Relaxed structures from a DFT study of Ti substituting for Al at the Σ5 (210)[001] symmetric tilt grain boundary in L12 Al3Sc

They can include metastable forms and reference structures, such as a clean host or a free molecule. Learned potentials proposed many of the starting structures, and made any amorphous part.

A periodic cell (Al80Sc27Ti), relaxed in r2SCAN:
108
Lattice="12.2598 0 0 0 12.2598 0 0 0 12.2598" pbc="T T T"
Al 2.014 2.043 0.041
Al 6.13 2.043 0.001
Al 10.245 2.044 0.043
Al 2.054 6.13 0.004
Al 10.207 6.131 0.002
Sc 0.001 8.173 0.007
Sc 4.087 8.174 0.002
Sc 8.174 8.173 -0.001
Al 2.054 10.216 0.003
Al 6.13 10.213 -0.001
Al 10.207 10.216 0.002
Al 2.012 0.045 2.045
Al 6.13 0 2.044
Al 10.248 0.046 2.043
Ti 0.001 2.043 2.044
Al 4.08 2.044 2.044
Al 8.181 2.043 2.043
Al 2.013 4.04 2.044
Al 10.25 4.042 2.042
Al 6.132 4.087 2.044
Al 0.001 6.122 2.043
Al 4.082 6.124 2.044
Al 8.179 6.123 2.044
Al 2.05 8.174 2.044
Al 6.131 8.173 2.044
Al 10.212 8.173 2.043
Al 0.001 10.224 2.044
Al 4.082 10.223 2.044
Al 8.18 10.223 2.044
Al 2.016 2.043 4.045
Al 10.248 2.043 4.046
Al 6.132 2.043 4.087
Sc 0.001 4.129 4.13
Sc 4.101 4.091 4.091
Sc 8.164 4.091 4.091
Al 2.054 6.13 4.085
Al 6.131 6.133 4.088
Al 10.207 6.131 4.084
Sc 0.001 8.173 4.08
Sc 4.087 8.173 4.088
Sc 8.175 8.173 4.086
Al 2.055 10.216 4.085
Al 6.131 10.213 4.089
Al 10.207 10.216 4.083
Sc 0.001 12.218 4.13
Sc 4.1 12.254 4.091
Sc 8.163 12.255 4.091
Al 2.055 0.004 6.131
Al 10.207 0.003 6.132
Al 0 2.043 6.125
Al 4.082 2.043 6.125
Al 8.18 2.043 6.125
Al 2.055 4.082 6.132
Al 6.131 4.088 6.134
Al 10.207 4.083 6.131
Al 0.001 6.139 6.139
Al 4.091 6.132 6.133
Al 8.17 6.132 6.133
Al 2.044 8.173 6.131
Al 6.132 8.173 6.133
Al 10.218 8.174 6.131
Al 0.002 10.207 6.14
Al 4.09 10.215 6.133
Al 8.17 10.214 6.133
Al 6.131 12.258 6.135
Sc 0.002 0.006 8.174
Sc 4.087 0 8.174
Sc 8.173 0 8.173
Al 2.052 2.044 8.173
Al 6.131 2.043 8.174
Al 10.209 2.043 8.174
Sc 0 4.081 8.173
Sc 4.088 4.087 8.174
Sc 8.175 4.086 8.173
Al 2.045 6.13 8.173
Al 6.131 6.131 8.174
Al 10.216 6.131 8.175
Sc 0.001 8.173 8.174
Sc 4.088 8.173 8.172
Sc 8.173 8.173 8.175
Al 2.045 10.215 8.172
Al 6.13 10.216 8.173
Al 10.216 10.216 8.174
Al 2.054 0.003 10.216
Al 6.13 -0.001 10.213
Al 10.206 0.004 10.215
Al 0.001 2.043 10.223
Al 4.082 2.044 10.223
Al 8.179 2.043 10.222
Al 2.054 4.083 10.215
Al 6.13 4.088 10.213
Al 10.206 4.082 10.217
Al 0 6.139 10.207
Al 4.092 6.133 10.214
Al 8.171 6.132 10.214
Al 2.043 8.173 10.216
Al 6.13 8.173 10.215
Al 10.218 8.173 10.216
Al 0 10.207 10.208
Al 4.091 10.215 10.214
Al 8.17 10.214 10.214
Sc 0.001 4.128 12.218
Sc 0 12.218 12.217
Sc 4.099 4.092 12.256
Sc 8.161 4.092 12.256
Al 6.13 6.134 12.258
Sc 4.097 12.255 12.256
Sc 8.161 12.255 12.256

A periodic cell (Al80Sc27Ti, net moment 2 μB), relaxed in r2SCAN:
108
Lattice="12.2598 0 0 0 12.2598 0 0 0 12.2598" pbc="T T T"
Al 2.031 2.043 0.03
Al 6.13 2.043 0
Al 10.229 2.044 0.032
Al 2.053 6.13 0.004
Al 10.208 6.131 0.003
Sc 0.001 8.173 0.007
Sc 4.086 8.174 0.001
Sc 8.175 8.173 -0.001
Al 2.052 10.216 0.004
Al 6.13 10.213 -0.001
Al 10.209 10.216 0.003
Al 2.03 0.033 2.045
Al 6.13 -0.001 2.044
Al 10.231 0.034 2.044
Ti 0.001 2.043 2.044
Al 4.094 2.044 2.044
Al 8.167 2.043 2.043
Al 2.03 4.052 2.044
Al 6.131 4.087 2.044
Al 10.232 4.053 2.043
Al 0.001 6.122 2.043
Al 4.084 6.126 2.044
Al 8.177 6.126 2.044
Al 2.049 8.174 2.044
Al 6.131 8.173 2.044
Al 10.213 8.173 2.043
Al 0.001 10.224 2.044
Al 4.084 10.221 2.044
Al 8.178 10.22 2.044
Al 2.033 2.043 4.056
Al 6.132 2.043 4.087
Al 10.23 2.043 4.057
Sc 0.001 4.118 4.119
Sc 4.102 4.092 4.092
Sc 8.162 4.092 4.092
Al 2.053 6.13 4.085
Al 6.131 6.134 4.088
Al 10.209 6.131 4.084
Sc 0.001 8.173 4.08
Sc 4.087 8.173 4.088
Sc 8.175 8.173 4.087
Al 2.053 10.215 4.085
Al 6.131 10.213 4.089
Al 10.209 10.216 4.083
Sc 0.001 12.229 4.119
Sc 4.101 12.254 4.092
Sc 8.161 12.255 4.092
Al 2.053 0.004 6.131
Al 6.131 -0.001 6.135
Al 10.209 0.003 6.132
Al 0 2.043 6.125
Al 4.084 2.043 6.127
Al 8.178 2.043 6.126
Al 2.053 4.082 6.132
Al 6.131 4.087 6.135
Al 10.209 4.083 6.131
Al 0.002 6.138 6.139
Al 4.089 6.132 6.133
Al 8.172 6.131 6.133
Al 2.043 8.173 6.131
Al 6.132 8.173 6.132
Al 10.219 8.174 6.131
Al 0.001 10.208 6.139
Al 4.089 10.215 6.133
Al 8.171 10.215 6.133
Sc 0.002 0.006 8.174
Sc 4.086 0 8.174
Sc 8.174 0 8.173
Al 2.05 2.044 8.173
Al 6.131 2.043 8.174
Al 10.211 2.043 8.174
Sc 0 4.081 8.173
Sc 4.087 4.087 8.174
Sc 8.175 4.087 8.173
Al 2.044 6.13 8.173
Al 6.131 6.13 8.174
Al 10.217 6.131 8.175
Sc 0.001 8.173 8.174
Sc 4.087 8.173 8.172
Sc 8.174 8.173 8.175
Al 2.044 10.216 8.173
Al 6.13 10.216 8.173
Al 10.217 10.216 8.174
Al 2.052 0.004 10.216
Al 6.13 0 10.213
Al 10.208 0.004 10.215
Al 0.001 2.043 10.223
Al 4.083 2.044 10.221
Al 8.177 2.043 10.22
Al 2.052 4.083 10.215
Al 6.13 4.088 10.212
Al 10.208 4.082 10.216
Al 0 6.138 10.208
Al 4.09 6.132 10.215
Al 8.172 6.132 10.214
Al 2.043 8.173 10.216
Al 6.13 8.173 10.215
Al 10.219 8.174 10.216
Al 0 10.208 10.208
Al 4.089 10.215 10.214
Al 8.172 10.215 10.215
Sc 0.001 4.118 12.229
Sc 0.001 12.228 12.228
Sc 4.1 4.092 12.255
Sc 8.16 4.092 12.255
Al 6.13 6.134 12.258
Sc 4.099 12.255 12.256
Sc 8.16 12.255 12.255

A periodic cell (Al125Sc42Ti), relaxed in r2SCAN with the first 24 atoms held:
168
Lattice="12.2598 0 0 0 9.1379 0 0 0 26.415" pbc="T T T"
Al 2.043 1.541 0.216
Al 6.13 1.541 0.216
Al 10.217 1.541 0.216
Sc 0 8.482 0.871
Sc 4.087 8.482 0.871
Sc 8.173 8.482 0.871
Al 2.043 4.019 1.262
Al 6.13 4.019 1.262
Al 10.217 4.019 1.262
Al 0 2.273 1.929
Al 4.087 2.273 1.929
Al 8.173 2.273 1.929
Al 0 6.841 24.487
Al 4.087 6.841 24.487
Al 8.173 6.841 24.487
Al 2.043 8.588 25.153
Al 6.13 8.588 25.153
Al 10.217 8.588 25.153
Sc 0 3.913 25.544
Sc 4.087 3.913 25.544
Sc 8.173 3.913 25.544
Al 2.043 6.11 26.199
Al 6.13 6.11 26.199
Al 10.217 6.11 26.199
Al 2.045 6.926 2.255
Al 6.131 6.924 2.255
Al 10.218 6.926 2.255
Al 2.044 0.462 2.861
Al 6.13 0.463 2.864
Al 10.217 0.463 2.861
Sc 0 5.031 2.967
Sc 4.088 5.029 2.972
Sc 8.172 5.029 2.971
Al -0.001 7.797 3.828
Al 4.085 7.796 3.831
Al 8.173 7.796 3.83
Al 2.042 3.201 3.88
Al 6.129 3.202 3.886
Al 10.215 3.201 3.88
Sc -0.001 1.387 4.746
Sc 4.087 1.386 4.748
Sc 8.17 1.386 4.748
Al 2.043 5.93 4.812
Al 6.13 5.929 4.816
Al 10.217 5.929 4.812
Al 2.043 8.683 5.643
Al 10.214 8.684 5.644
Al -0.001 4.117 5.683
Al 4.091 4.113 5.708
Al 8.166 4.112 5.708
Al 6.129 8.688 5.66
Al 2.057 2.28 6.602
Al 6.129 2.288 6.608
Al 10.201 2.28 6.602
Sc -0.001 6.857 6.616
Sc 4.087 6.859 6.608
Sc 8.172 6.859 6.608
Al 0 0.46 7.496
Al 4.083 0.461 7.517
Al 8.175 0.461 7.517
Al 2.057 5.027 7.561
Al 6.13 5.022 7.558
Al 10.202 5.027 7.559
Sc -0.001 3.199 8.369
Al 2.059 7.798 8.397
Al 6.129 7.783 8.409
Al 10.2 7.799 8.397
Sc 4.1 3.184 8.458
Sc 8.159 3.185 8.458
Al 6.13 1.371 9.341
Al 2.007 1.397 9.358
Al 10.251 1.397 9.359
Al 0 5.873 9.383
Al 4.09 5.905 9.386
Al 8.168 5.906 9.385
Sc -0.001 8.62 10.224
Al 6.129 4.102 10.35
Sc 4.085 8.682 10.266
Sc 8.173 8.682 10.266
Al 2 4.069 10.369
Al 10.258 4.068 10.369
Al 2.061 6.763 10.942
Al 6.128 6.777 10.949
Al 10.194 6.763 10.941
Ti 0 2.309 11.177
Al 4.059 2.31 11.303
Al 8.2 2.31 11.302
Al 1.985 0.625 11.943
Al 6.129 0.59 11.946
Al 10.273 0.626 11.943
Sc 8.157 5.228 12.349
Sc 4.104 5.229 12.351
Sc -0.001 5.313 12.385
Al 6.127 3.048 12.992
Al 1.902 3.059 12.971
Al 10.355 3.059 12.971
Al 2.076 7.633 13.4
Al 6.13 7.618 13.402
Al 10.184 7.633 13.399
Sc 4.096 0.689 14.069
Sc 8.162 0.689 14.07
Sc 12.258 0.702 14.078
Al 6.13 5.142 14.474
Al 2.062 5.158 14.465
Al 10.199 5.157 14.465
Al -0.001 6.89 15.113
Al 4.087 6.889 15.13
Al 8.172 6.888 15.129
Al 2.055 2.24 15.459
Al 6.13 2.242 15.465
Al 10.206 2.239 15.459
Al 2.051 8.706 16.062
Al 6.131 8.703 16.06
Al 10.211 8.706 16.061
Sc 0 4.138 16.168
Sc 4.091 4.139 16.188
Sc 8.169 4.137 16.188
Al 0 1.373 17.032
Al 4.085 1.368 17.035
Al 8.175 1.367 17.035
Al 2.044 5.961 17.084
Al 6.131 5.961 17.094
Al 10.217 5.96 17.085
Sc 0 7.774 17.939
Sc 4.088 7.773 17.949
Sc 8.172 7.774 17.949
Al 2.042 3.23 18.015
Al 6.13 3.231 18.023
Al 10.218 3.229 18.015
Al 2.042 0.47 18.853
Al 6.13 0.47 18.856
Al 10.218 0.47 18.853
Al -0.001 5.045 18.908
Al 4.083 5.045 18.916
Al 8.174 5.045 18.915
Sc 0 2.301 19.811
Sc 4.086 2.3 19.813
Sc 8.173 2.3 19.812
Al 2.041 6.87 19.807
Al 6.129 6.87 19.812
Al 10.217 6.87 19.807
Al 0 8.693 20.705
Al 4.085 8.693 20.707
Al 8.174 8.693 20.707
Al 2.042 4.128 20.766
Al 6.129 4.129 20.768
Al 10.216 4.128 20.765
Al 2.042 1.367 21.602
Al 6.129 1.366 21.603
Al 10.217 1.367 21.603
Sc -0.001 5.963 21.668
Sc 4.085 5.965 21.669
Sc 8.173 5.965 21.669
Al 2.041 7.777 22.531
Al 6.128 7.777 22.531
Al 10.215 7.776 22.531
Al 4.086 3.231 22.587
Al 8.173 3.232 22.587
Al 12.259 3.231 22.587
Sc -0.001 0.461 23.442
Sc 4.086 0.461 23.443
Sc 8.173 0.461 23.442
Al 2.041 5.033 23.552
Al 6.127 5.034 23.553
Al 10.214 5.033 23.552
Al 2.042 2.359 24.161
Al 6.129 2.36 24.162
Al 10.215 2.36 24.161

A periodic cell (Al125Sc42Ti), relaxed in r2SCAN with the first 24 atoms held:
168
Lattice="12.2598 0 0 0 9.1379 0 0 0 26.415" pbc="T T T"
Al 2.043 1.541 0.216
Al 6.13 1.541 0.216
Al 10.217 1.541 0.216
Sc 0 8.482 0.871
Sc 4.087 8.482 0.871
Sc 8.173 8.482 0.871
Al 2.043 4.019 1.262
Al 6.13 4.019 1.262
Al 10.217 4.019 1.262
Al 0 2.273 1.929
Al 4.087 2.273 1.929
Al 8.173 2.273 1.929
Al 0 6.841 24.487
Al 4.087 6.841 24.487
Al 8.173 6.841 24.487
Al 2.043 8.588 25.153
Al 6.13 8.588 25.153
Al 10.217 8.588 25.153
Sc 0 3.913 25.544
Sc 4.087 3.913 25.544
Sc 8.173 3.913 25.544
Al 2.043 6.11 26.199
Al 6.13 6.11 26.199
Al 10.217 6.11 26.199
Al 2.044 6.924 2.257
Al 6.131 6.926 2.257
Al 10.218 6.926 2.257
Al 2.044 0.461 2.86
Al 6.13 0.464 2.861
Al 10.217 0.464 2.861
Sc 0.001 5.029 2.976
Sc 4.086 5.029 2.976
Sc 8.173 5.03 2.972
Al 0.001 7.797 3.83
Al 4.085 7.798 3.831
Al 8.172 7.799 3.83
Al 2.042 3.199 3.879
Al 6.126 3.204 3.885
Al 10.216 3.204 3.885
Sc 0.001 1.389 4.748
Sc 4.083 1.389 4.748
Sc 8.172 1.39 4.747
Al 2.043 5.926 4.826
Al 6.128 5.932 4.815
Al 10.217 5.932 4.815
Al 0.007 4.119 5.708
Al 4.077 4.119 5.708
Al 8.171 4.116 5.71
Al 2.043 8.684 5.65
Al 6.129 8.691 5.654
Al 10.216 8.691 5.654
Al 2.043 2.288 6.601
Al 6.135 2.283 6.598
Al 10.209 2.282 6.598
Sc 0.002 6.861 6.608
Sc 4.083 6.861 6.61
Sc 8.172 6.863 6.606
Al 0.008 0.451 7.517
Al 4.077 0.451 7.517
Al 8.173 0.461 7.508
Al 6.131 5.039 7.564
Al 10.215 5.039 7.564
Al 2.042 5.005 7.65
Sc 4.127 3.163 8.428
Sc 12.219 3.163 8.428
Al 2.042 7.785 8.419
Al 6.123 7.787 8.401
Al 10.222 7.786 8.401
Sc 8.173 3.191 8.467
Al 2.043 1.411 9.332
Al 6.133 1.367 9.333
Al 10.213 1.367 9.332
Al 0.044 5.866 9.417
Al 4.041 5.866 9.419
Al 8.172 5.926 9.374
Al 6.122 4.12 10.348
Al 10.222 4.119 10.348
Sc 0.008 8.682 10.269
Sc 4.075 8.682 10.267
Sc 8.172 8.692 10.251
Ti 2.041 4.018 10.402
Al 2.041 6.706 10.94
Al 6.122 6.79 10.934
Al 10.219 6.789 10.932
Al 8.171 2.321 11.286
Al 4.087 2.358 11.29
Al 12.256 2.358 11.29
Al 6.12 0.606 11.946
Al 10.224 0.607 11.946
Al 2.042 0.655 11.942
Sc 8.173 5.258 12.331
Sc 4.124 5.307 12.401
Sc 12.22 5.309 12.403
Al 2.041 3.094 12.989
Al 6.139 3.058 13.014
Al 10.199 3.059 13.013
Al 2.044 7.64 13.384
Al 6.142 7.623 13.399
Al 10.205 7.623 13.397
Sc 4.097 0.651 14.092
Sc 8.172 0.7 14.071
Sc 12.248 0.654 14.09
Al 2.044 5.179 14.487
Al 6.148 5.157 14.483
Al 10.198 5.158 14.483
Al 4.094 6.89 15.128
Al 8.172 6.891 15.142
Al 12.252 6.89 15.127
Al 2.043 2.237 15.431
Al 6.132 2.223 15.47
Al 10.214 2.224 15.47
Al 2.045 8.693 16.049
Al 6.138 8.69 16.066
Al 10.212 8.692 16.066
Sc 4.088 4.134 16.168
Sc 8.174 4.123 16.188
Sc 12.258 4.134 16.169
Al 0.003 1.364 17.03
Al 4.083 1.364 17.03
Al 8.174 1.353 17.04
Al 2.044 5.953 17.096
Al 6.132 5.956 17.094
Al 10.216 5.955 17.096
Sc 0 7.772 17.946
Sc 4.086 7.772 17.946
Al 2.043 3.225 18.006
Al 6.128 3.226 18.02
Al 10.219 3.227 18.02
Sc 8.173 7.766 17.96
Al 2.043 0.467 18.85
Al 6.128 0.467 18.853
Al 10.218 0.467 18.854
Al 0.003 5.039 18.909
Al 4.082 5.04 18.909
Al 8.173 5.038 18.915
Sc 0.002 2.296 19.807
Sc 4.083 2.296 19.807
Sc 8.173 2.297 19.812
Al 2.043 6.867 19.807
Al 6.127 6.867 19.811
Al 10.218 6.867 19.811
Al -0.001 8.691 20.706
Al 4.087 8.691 20.706
Al 8.173 8.691 20.709
Al 2.042 4.126 20.763
Al 6.127 4.125 20.767
Al 10.217 4.125 20.767
Al 2.043 1.367 21.6
Al 6.128 1.365 21.602
Al 10.217 1.365 21.602
Sc 0.001 5.962 21.667
Sc 4.084 5.962 21.667
Sc 8.172 5.962 21.667
Al 2.041 7.776 22.531
Al 6.127 7.775 22.532
Al 10.215 7.775 22.532
Al 0 3.23 22.585
Al 4.085 3.23 22.585
Al 8.172 3.23 22.586
Sc 0 0.462 23.44
Sc 4.085 0.461 23.441
Sc 8.173 0.461 23.442
Al 2.041 5.032 23.551
Al 6.127 5.032 23.552
Al 10.214 5.032 23.552
Al 2.043 2.36 24.161
Al 6.128 2.359 24.16
Al 10.216 2.359 24.16

A periodic cell (Al125Sc42Ti), relaxed in r2SCAN with the first 24 atoms held:
168
Lattice="12.2598 0 0 0 9.1379 0 0 0 26.415" pbc="T T T"
Al 2.043 1.541 0.216
Al 6.13 1.541 0.216
Al 10.217 1.541 0.216
Sc 0 8.482 0.871
Sc 4.087 8.482 0.871
Sc 8.173 8.482 0.871
Al 2.043 4.019 1.262
Al 6.13 4.019 1.262
Al 10.217 4.019 1.262
Al 0 2.273 1.929
Al 4.087 2.273 1.929
Al 8.173 2.273 1.929
Al 0 6.841 24.487
Al 4.087 6.841 24.487
Al 8.173 6.841 24.487
Al 2.043 8.588 25.153
Al 6.13 8.588 25.153
Al 10.217 8.588 25.153
Sc 0 3.913 25.544
Sc 4.087 3.913 25.544
Sc 8.173 3.913 25.544
Al 2.043 6.11 26.199
Al 6.13 6.11 26.199
Al 10.217 6.11 26.199
Al 2.045 6.927 2.256
Al 6.13 6.927 2.256
Al 10.217 6.928 2.256
Al 2.044 0.464 2.861
Al 6.131 0.463 2.862
Al 10.216 0.464 2.861
Sc 0.001 5.027 2.97
Sc 4.086 5.028 2.971
Sc 8.173 5.028 2.968
Al 0.001 7.797 3.831
Al 4.084 7.797 3.831
Al 8.172 7.797 3.831
Al 2.042 3.199 3.894
Al 6.128 3.2 3.882
Al 10.215 3.2 3.881
Sc 4.087 1.385 4.744
Sc 12.258 1.386 4.744
Sc 8.171 1.387 4.75
Al 2.043 5.93 4.81
Al 6.129 5.929 4.812
Al 10.216 5.93 4.812
Al 0.002 4.109 5.695
Al 4.082 4.109 5.697
Al 8.171 4.115 5.706
Al 2.043 8.694 5.663
Al 6.12 8.694 5.662
Al 10.224 8.695 5.664
Al 6.128 2.281 6.6
Al 10.215 2.28 6.6
Sc 0.003 6.851 6.603
Sc 4.081 6.851 6.603
Sc 8.172 6.866 6.601
Al 2.043 2.259 6.669
Al 8.173 0.462 7.508
Al 6.142 5.034 7.547
Al 10.203 5.035 7.548
Al 0.051 0.478 7.556
Al 4.034 0.479 7.556
Al 2.043 5.032 7.568
Sc 4.133 3.232 8.438
Sc 12.21 3.233 8.437
Al 6.128 7.788 8.399
Al 10.217 7.789 8.4
Al 2.042 7.866 8.427
Sc 8.173 3.182 8.466
Al 6.121 1.376 9.333
Al 10.226 1.374 9.333
Ti 2.041 1.412 9.387
Al 4.091 5.927 9.38
Al 8.171 5.921 9.372
Al 12.253 5.926 9.38
Al 2.041 4.076 10.336
Sc 4.123 8.644 10.311
Sc 12.222 8.642 10.311
Sc 8.171 8.702 10.254
Al 6.129 4.114 10.357
Al 10.213 4.114 10.357
Al 2.041 6.758 10.927
Al 6.15 6.772 10.952
Al 10.191 6.772 10.952
Al 0.037 2.308 11.248
Al 4.047 2.308 11.246
Al 8.171 2.325 11.298
Al 2.042 0.597 11.943
Al 6.133 0.612 11.965
Al 10.212 0.61 11.964
Sc 8.172 5.218 12.342
Sc 4.086 5.269 12.35
Sc 12.258 5.274 12.351
Al 2.042 3.06 12.992
Al 6.091 3.062 12.993
Al 10.245 3.061 12.994
Al 2.042 7.621 13.391
Al 6.12 7.629 13.406
Al 10.227 7.63 13.406
Sc 0 0.682 14.103
Sc 4.084 0.682 14.103
Sc 8.173 0.699 14.084
Al 2.043 5.156 14.475
Al 6.131 5.154 14.471
Al 10.215 5.153 14.472
Al 0.002 6.892 15.134
Al 4.082 6.894 15.133
Al 8.172 6.897 15.122
Al 2.042 2.247 15.47
Al 6.129 2.246 15.465
Al 10.217 2.247 15.464
Al 2.043 8.707 16.072
Al 6.13 8.705 16.063
Al 10.219 8.706 16.064
Sc 0 4.139 16.18
Sc 4.085 4.14 16.179
Sc 8.172 4.143 16.18
Al -0.001 1.371 17.042
Al 4.086 1.372 17.042
Al 8.173 1.373 17.035
Al 2.044 5.967 17.09
Al 6.13 5.965 17.09
Al 10.218 5.965 17.091
Sc 8.173 7.779 17.948
Al 2.043 3.232 18.021
Al 6.129 3.237 18.021
Al 10.216 3.236 18.021
Sc -0.001 7.778 17.952
Sc 4.086 7.778 17.951
Al 2.042 0.475 18.859
Al 6.129 0.475 18.856
Al 10.217 0.475 18.856
Al 0 5.048 18.913
Al 4.084 5.048 18.913
Al 8.172 5.049 18.912
Sc 4.087 2.304 19.815
Sc 8.173 2.303 19.811
Sc 12.258 2.304 19.815
Al 2.043 6.872 19.811
Al 6.128 6.873 19.809
Al 10.216 6.873 19.809
Al 0.001 8.697 20.709
Al 4.085 8.696 20.709
Al 8.173 8.696 20.708
Al 2.042 4.132 20.767
Al 6.129 4.131 20.766
Al 10.215 4.131 20.766
Al 2.042 1.37 21.603
Al 6.129 1.37 21.604
Al 10.215 1.37 21.604
Sc -0.001 5.966 21.67
Sc 4.085 5.966 21.67
Sc 8.172 5.967 21.668
Al 2.041 7.779 22.533
Al 6.127 7.779 22.532
Al 10.215 7.779 22.533
Al 4.087 3.234 22.588
Al 8.172 3.234 22.587
Al 12.258 3.235 22.588
Sc -0.001 0.465 23.442
Sc 4.086 0.464 23.442
Sc 8.172 0.463 23.443
Al 2.041 5.036 23.554
Al 6.128 5.035 23.553
Al 10.214 5.035 23.553
Al 2.043 2.361 24.16
Al 6.129 2.361 24.161
Al 10.215 2.362 24.161

A periodic cell (Al125Sc42Ti), relaxed in r2SCAN with the first 24 atoms held:
168
Lattice="12.2598 0 0 0 9.1379 0 0 0 26.415" pbc="T T T"
Al 2.043 1.541 0.216
Al 6.13 1.541 0.216
Al 10.217 1.541 0.216
Sc 0 8.482 0.871
Sc 4.087 8.482 0.871
Sc 8.173 8.482 0.871
Al 2.043 4.019 1.262
Al 6.13 4.019 1.262
Al 10.217 4.019 1.262
Al 0 2.273 1.929
Al 4.087 2.273 1.929
Al 8.173 2.273 1.929
Al 0 6.841 24.487
Al 4.087 6.841 24.487
Al 8.173 6.841 24.487
Al 2.043 8.588 25.153
Al 6.13 8.588 25.153
Al 10.217 8.588 25.153
Sc 0 3.913 25.544
Sc 4.087 3.913 25.544
Sc 8.173 3.913 25.544
Al 2.043 6.11 26.199
Al 6.13 6.11 26.199
Al 10.217 6.11 26.199
Al 2.044 6.927 2.256
Al 6.132 6.928 2.256
Al 10.218 6.928 2.256
Al 2.044 0.465 2.861
Al 6.131 0.466 2.863
Al 10.217 0.466 2.863
Sc 0 5.032 2.969
Sc 4.088 5.031 2.969
Sc 8.174 5.032 2.973
Al 0.001 7.799 3.83
Al 4.085 7.8 3.831
Al 8.173 7.8 3.83
Al 2.042 3.205 3.883
Al 6.129 3.205 3.883
Al 10.214 3.206 3.883
Sc 4.087 1.393 4.746
Sc 8.173 1.392 4.747
Sc 12.257 1.393 4.746
Al 2.043 5.932 4.813
Al 6.13 5.932 4.814
Al 10.216 5.934 4.814
Al 4.087 4.118 5.702
Al 8.172 4.12 5.71
Al 12.256 4.119 5.703
Al 2.042 8.694 5.651
Al 6.128 8.696 5.655
Al 10.216 8.696 5.656
Al 2.043 2.291 6.601
Al 6.132 2.294 6.605
Al 10.214 2.295 6.606
Sc 4.087 6.861 6.608
Sc 8.173 6.866 6.602
Sc 12.258 6.86 6.608
Al 0.004 0.468 7.507
Al 4.082 0.468 7.506
Al 8.174 0.472 7.508
Al 2.043 5.032 7.569
Al 6.133 5.034 7.558
Al 10.213 5.033 7.559
Sc 0.001 3.196 8.442
Sc 4.085 3.195 8.439
Al 2.042 7.804 8.392
Al 6.13 7.802 8.401
Al 10.215 7.802 8.402
Sc 8.173 3.196 8.472
Al 2.044 1.392 9.329
Al 6.118 1.395 9.333
Al 10.229 1.395 9.334
Al -0.001 5.918 9.384
Al 4.085 5.919 9.383
Al 8.172 5.933 9.379
Sc 4.07 8.694 10.248
Al 6.118 4.125 10.341
Al 10.226 4.124 10.343
Sc 0.014 8.694 10.25
Sc 8.172 8.715 10.252
Al 2.043 4.097 10.445
Al 2.04 6.799 10.938
Al 6.136 6.811 10.953
Al 10.205 6.808 10.952
Al 8.169 2.329 11.306
Al 0.049 2.359 11.309
Al 4.038 2.357 11.299
Al 6.11 0.604 11.939
Al 10.235 0.606 11.939
Al 2.044 0.718 11.996
Sc 8.17 5.217 12.33
Sc 4.093 5.327 12.341
Sc 12.252 5.322 12.342
Al 6.021 3.073 13.03
Al 10.306 3.072 13.029
Ti 2.053 3.149 13.064
Al 2.042 7.695 13.382
Al 6.154 7.655 13.416
Al 10.189 7.655 13.414
Sc 4.091 0.684 14.101
Sc 8.172 0.734 14.062
Sc 12.254 0.69 14.097
Al 2.043 5.273 14.441
Al 6.144 5.2 14.465
Al 10.201 5.2 14.465
Al 4.091 6.934 15.129
Al 8.172 6.909 15.138
Al 12.252 6.933 15.128
Al 2.042 2.193 15.448
Al 6.128 2.223 15.485
Al 10.218 2.223 15.485
Sc 0.031 4.124 16.092
Sc 4.054 4.124 16.09
Al 2.044 8.704 16.093
Al 6.131 8.701 16.073
Al 10.217 8.701 16.073
Sc 8.173 4.137 16.176
Al 8.173 1.362 17.04
Al 0.008 1.367 17.051
Al 4.077 1.367 17.052
Al 2.044 5.972 17.067
Al 6.122 5.955 17.082
Al 10.226 5.956 17.083
Al 2.043 3.218 17.992
Al 6.118 3.232 18.011
Al 10.228 3.232 18.011
Sc 4.087 7.773 17.965
Sc 8.172 7.77 17.963
Sc 12.258 7.773 17.965
Al 2.042 0.468 18.871
Al 6.126 0.473 18.856
Al 10.22 0.473 18.856
Al 0.009 5.035 18.886
Al 4.075 5.035 18.885
Al 8.172 5.039 18.904
Sc 0.001 2.3 19.82
Sc 4.084 2.299 19.82
Sc 8.173 2.3 19.811
Al 2.042 6.861 19.81
Al 6.125 6.862 19.807
Al 10.219 6.863 19.808
Al 0.001 8.69 20.714
Al 4.084 8.69 20.714
Al 8.174 8.694 20.71
Al 2.042 4.127 20.756
Al 6.127 4.126 20.76
Al 10.217 4.126 20.76
Al 2.042 1.366 21.606
Al 6.13 1.368 21.605
Al 10.215 1.367 21.604
Sc 0.001 5.959 21.663
Sc 4.084 5.959 21.663
Sc 8.172 5.961 21.66
Al 2.042 7.774 22.534
Al 6.128 7.774 22.531
Al 10.216 7.775 22.532
Al 4.087 3.232 22.588
Al 8.172 3.231 22.585
Al 12.258 3.232 22.588
Sc -0.001 0.464 23.445
Sc 4.087 0.463 23.445
Sc 8.173 0.461 23.445
Al 2.041 5.034 23.552
Al 6.127 5.032 23.551
Al 10.214 5.033 23.551
Al 2.043 2.361 24.162
Al 6.13 2.361 24.162
Al 10.215 2.362 24.161
